Relaxed crystal structures

Rb2FeAuF6 (I4/m), relaxed in r2SCAN+U:
{"group": "I4/m", "cell": {"a": 6.61, "c": 8.111}, "sites": [["Rb", "4d", 0, 0.5, 0.25], ["Fe", "2a", 0, 0, 0], ["Au", "2b", 0, 0, 0.5], ["F", "4e", 0, 0, 0.2475], ["F", "8h", 0.2395, 0.1614, 0]]}

Rb2FeAuF6 (C2/m), relaxed in r2SCAN+U:
{"group": "I2/m", "cell": {"a": 6.783, "b": 6.663, "c": 7.704, "beta": 94.09}, "sites": [["Rb", "4i", 0.5107, 0, 0.2439], ["Fe", "2a", 0, 0, 0], ["Au", "2c", 0, 0, 0.5], ["F", "4i", 0.0943, 0, 0.2551], ["F", "8j", 0.1932, 0.2007, -0.0371]]}

Rb2LiFeF6 (P4/mmm), relaxed in r2SCAN+U:
{"group": "P4/mmm", "cell": {"a": 5.93, "c": 4.03}, "sites": [["Rb", "2e", 0, 0.5, 0.5], ["Fe", "1a", 0, 0, 0], ["Li", "1c", 0.5, 0.5, 0], ["F", "1b", 0, 0, 0.5], ["F", "1d", 0.5, 0.5, 0.5], ["F", "4j", 0.2284, 0.2284, 0]]}

Rb2LiFeF6 (P4/mmm), relaxed in r2SCAN+U:
{"group": "P4/mmm", "cell": {"a": 3.993, "c": 9.163}, "sites": [["Rb", "2h", 0.5, 0.5, 0.2944], ["Fe", "1a", 0, 0, 0], ["Li", "1b", 0, 0, 0.5], ["F", "2f", 0, 0.5, 0], ["F", "2e", 0, 0.5, 0.5], ["F", "2g", 0, 0, 0.2042]]}

Rb2LiFeF6 (P4/mmm), relaxed in HSE06:
{"group": "P4/mmm", "cell": {"a": 3.979, "c": 9.581}, "sites": [["Rb", "2h", 0.5, 0.5, 0.2988], ["Fe", "1a", 0, 0, 0], ["Li", "1b", 0, 0, 0.5], ["F", "2f", 0, 0.5, 0], ["F", "2e", 0, 0.5, 0.5], ["F", "2g", 0, 0, 0.1951]]}
